Relaxed surfaces of Hf5MoSi4 (P4/m)

Miller indices refer to the conventional cell with roughly a = 6.8 Å, c = 3.7 Å. A slab's termination, or an adsorbate's site, needn't be the most stable one. Unless it was free, the lattice is the bulk crystal's, which may come from another functional.

A (121) slab (20 Hf, 4 Mo and 16 Si atoms), relaxed in RPBE with the first 20 atoms held:
40
Lattice="7.8421 0 0 3.5797 9.5286 0 0 0 23.6989" pbc="T T F"
Si 5.855 4.326 9.94
Hf 11.221 9.424 9.88
Si 2.81 6.709 9.953
Hf 8.519 5.066 10.178
Mo 8.396 8.175 10.25
Hf 4.693 1.755 10.321
Si 2.559 0.112 10.546
Si 7.357 2.495 10.559
Hf 5.57 6.925 10.62
Hf 3.58 4.547 11.44
Hf 1.589 2.169 12.259
Si 7.645 6.6 12.32
Si 4.6 8.983 12.333
Mo 6.606 0.92 12.629
Hf 10.309 7.34 12.558
Hf 6.483 4.029 12.701
Si 4.349 2.386 12.926
Si 9.147 4.769 12.939
Hf 7.36 9.199 12.999
Hf 5.369 6.821 13.819
Si 8.829 4.492 7.444
Si 4.055 2.006 7.494
Hf 9.328 7.143 7.681
Hf 6.707 2.849 7.905
Si 4.353 7.286 7.992
Si 5.595 0.264 8.099
Mo 6.683 5.98 8.116
Hf 6.587 8.897 8.065
Hf 3.731 4.627 8.302
Hf 1.819 2.299 8.987
Hf 3.415 4.423 14.575
Hf 0.55 0.168 14.796
Mo 8.319 3.12 14.786
Si 9.362 8.797 14.896
Si 2.795 1.74 14.985
Hf 8.285 6.223 14.976
Hf 5.682 1.943 15.19
Si 6.138 4.608 15.418
Si 3.128 7.035 15.361
Hf 6.841 8.748 15.961

A (121) slab (20 Hf, 4 Mo and 16 Si atoms), relaxed in RPBE with the first 26 atoms held:
40
Lattice="7.8421 0 0 3.5797 9.5286 0 0 0 23.6989" pbc="T T F"
Si 4.055 2.006 6.244
Si 8.829 4.492 6.194
Hf 9.328 7.143 6.431
Hf 6.707 2.849 6.655
Si 4.353 7.286 6.742
Si 5.595 0.264 6.849
Hf 6.587 8.897 6.815
Mo 6.683 5.98 6.866
Hf 3.731 4.627 7.052
Hf 1.819 2.299 7.737
Hf 11.221 9.424 8.63
Si 5.855 4.326 8.69
Si 2.81 6.709 8.703
Hf 8.519 5.066 8.928
Mo 8.396 8.175 9
Hf 4.693 1.755 9.071
Si 2.559 0.112 9.296
Si 7.357 2.495 9.309
Hf 5.57 6.925 9.37
Hf 3.58 4.547 10.19
Hf 1.589 2.169 11.009
Si 7.645 6.6 11.07
Si 4.6 8.983 11.083
Hf 10.309 7.34 11.308
Mo 6.606 0.92 11.379
Hf 6.483 4.029 11.451
Si 4.311 2.374 11.675
Si 9.168 4.762 11.66
Hf 7.376 9.19 11.767
Hf 5.409 6.885 12.761
Hf 3.424 4.436 13.329
Mo 8.324 3.124 13.525
Hf 0.571 0.169 13.56
Si 9.382 8.805 13.639
Si 2.799 1.763 13.734
Hf 8.296 6.221 13.729
Hf 5.68 1.94 13.929
Si 3.093 7.03 14.139
Si 6.159 4.585 14.186
Hf 6.9 8.812 14.758

A (121) slab (20 Hf, 4 Mo and 16 Si atoms), relaxed in RPBE with the first 21 atoms held:
40
Lattice="7.8421 0 0 3.5797 9.5286 0 0 0 23.6989" pbc="T T F"
Hf 6.841 8.748 6.488
Si 6.138 4.608 7.031
Si 3.128 7.035 7.088
Hf 5.682 1.943 7.258
Si 2.795 1.74 7.464
Hf 8.285 6.223 7.473
Si 9.362 8.797 7.553
Hf 0.55 0.168 7.653
Mo 8.319 3.12 7.663
Hf 3.415 4.423 7.874
Hf 5.369 6.821 8.63
Hf 7.36 9.199 9.449
Si 4.349 2.386 9.523
Si 9.147 4.769 9.51
Hf 6.483 4.029 9.748
Mo 6.606 0.92 9.82
Hf 10.309 7.34 9.891
Si 7.645 6.6 10.129
Si 4.6 8.983 10.116
Hf 1.589 2.169 10.19
Hf 3.58 4.547 11.009
Hf 5.569 6.946 11.841
Si 2.543 0.164 11.914
Si 7.403 2.509 11.917
Hf 4.736 1.74 12.121
Mo 8.408 8.18 12.199
Hf 8.547 5.092 12.265
Si 5.858 4.33 12.476
Si 2.875 6.731 12.498
Hf 11.25 9.442 12.665
Hf 1.845 2.326 13.478
Hf 3.762 4.641 14.147
Mo 6.697 5.987 14.327
Si 5.603 0.276 14.38
Hf 6.603 8.911 14.38
Hf 6.723 2.874 14.544
Si 4.378 7.295 14.476
Hf 9.347 7.158 14.76
Si 4.078 2.023 14.96
Si 8.845 4.514 15.003

A (121) slab with H added as an adsorbate (1 H, 20 Hf, 4 Mo and 16 Si atoms), relaxed in RPBE with the first 21 atoms held:
41
Lattice="7.8421 0 0 3.5797 9.5286 0 0 0 23.6989" pbc="T T F"
Hf 6.841 8.748 6.488
Si 6.138 4.608 7.031
Si 3.128 7.035 7.088
Hf 5.682 1.943 7.258
Si 2.795 1.74 7.464
Hf 8.285 6.223 7.473
Si 9.362 8.797 7.553
Hf 0.55 0.168 7.653
Mo 8.319 3.12 7.663
Hf 3.415 4.423 7.874
Hf 5.369 6.821 8.63
Hf 7.36 9.199 9.449
Si 4.349 2.386 9.523
Si 9.147 4.769 9.51
Hf 6.483 4.029 9.748
Mo 6.606 0.92 9.82
Hf 10.309 7.34 9.891
Si 7.645 6.6 10.129
Si 4.6 8.983 10.116
Hf 1.589 2.169 10.19
Hf 3.58 4.547 11.009
Hf 5.569 6.937 11.835
Si 2.543 0.167 11.904
Si 7.405 2.503 11.916
Hf 4.735 1.734 12.126
Mo 8.401 8.172 12.206
Hf 8.544 5.09 12.27
Si 5.852 4.32 12.464
Si 2.875 6.729 12.494
Hf 11.269 9.441 12.684
Hf 1.847 2.327 13.467
Hf 3.77 4.637 14.151
Si 5.611 0.274 14.383
Mo 6.704 5.972 14.364
Hf 6.603 8.921 14.352
Hf 6.73 2.889 14.539
Si 4.364 7.296 14.454
Hf 9.375 7.153 14.768
Si 4.077 2.017 14.96
Si 8.876 4.504 15.004
H 7.387 7.313 15.537

A (121) slab with H added as an adsorbate (1 H, 20 Hf, 4 Mo and 16 Si atoms), relaxed in RPBE with the first 26 atoms held:
41
Lattice="7.8421 0 0 3.5797 9.5286 0 0 0 23.6989" pbc="T T F"
Si 4.055 2.006 6.244
Si 8.829 4.492 6.194
Hf 9.328 7.143 6.431
Hf 6.707 2.849 6.655
Si 4.353 7.286 6.742
Si 5.595 0.264 6.849
Hf 6.587 8.897 6.815
Mo 6.683 5.98 6.866
Hf 3.731 4.627 7.052
Hf 1.819 2.299 7.737
Hf 11.221 9.424 8.63
Si 5.855 4.326 8.69
Si 2.81 6.709 8.703
Hf 8.519 5.066 8.928
Mo 8.396 8.175 9
Hf 4.693 1.755 9.071
Si 2.559 0.112 9.296
Si 7.357 2.495 9.309
Hf 5.57 6.925 9.37
Hf 3.58 4.547 10.19
Hf 1.589 2.169 11.009
Si 7.645 6.6 11.07
Si 4.6 8.983 11.083
Hf 10.309 7.34 11.308
Mo 6.606 0.92 11.379
Hf 6.483 4.029 11.451
Si 4.309 2.375 11.669
Si 9.175 4.767 11.651
Hf 7.367 9.184 11.768
Hf 5.405 6.864 12.739
Hf 3.419 4.436 13.336
Hf 0.579 0.158 13.565
Mo 8.314 3.12 13.551
Si 9.371 8.8 13.635
Si 2.805 1.755 13.72
Hf 8.297 6.217 13.717
Hf 5.642 1.934 13.937
Si 3.095 7.033 14.136
Si 6.142 4.59 14.188
H 7.6 1.783 14.707
Hf 6.88 8.796 14.754

A (121) slab with H added as an adsorbate (1 H, 20 Hf, 4 Mo and 16 Si atoms), relaxed in RPBE with the first 26 atoms held:
41
Lattice="7.8421 0 0 3.5797 9.5286 0 0 0 23.6989" pbc="T T F"
Si 4.055 2.006 6.244
Si 8.829 4.492 6.194
Hf 9.328 7.143 6.431
Hf 6.707 2.849 6.655
Si 4.353 7.286 6.742
Si 5.595 0.264 6.849
Hf 6.587 8.897 6.815
Mo 6.683 5.98 6.866
Hf 3.731 4.627 7.052
Hf 1.819 2.299 7.737
Hf 11.221 9.424 8.63
Si 5.855 4.326 8.69
Si 2.81 6.709 8.703
Hf 8.519 5.066 8.928
Mo 8.396 8.175 9
Hf 4.693 1.755 9.071
Si 2.559 0.112 9.296
Si 7.357 2.495 9.309
Hf 5.57 6.925 9.37
Hf 3.58 4.547 10.19
Hf 1.589 2.169 11.009
Si 7.645 6.6 11.07
Si 4.6 8.983 11.083
Hf 10.309 7.34 11.308
Mo 6.606 0.92 11.379
Hf 6.483 4.029 11.451
Si 9.169 4.767 11.623
Si 4.307 2.381 11.678
Hf 7.374 9.19 11.763
Hf 5.412 6.877 12.756
Hf 3.365 4.436 13.389
Mo 8.336 3.169 13.538
Hf 0.554 0.175 13.552
Si 9.371 8.809 13.646
Si 2.809 1.73 13.707
Hf 8.317 6.191 13.732
Hf 5.669 1.947 13.933
Si 3.113 7.069 14.132
Si 6.117 4.594 14.174
H 9.326 4.441 14.526
Hf 6.888 8.797 14.752
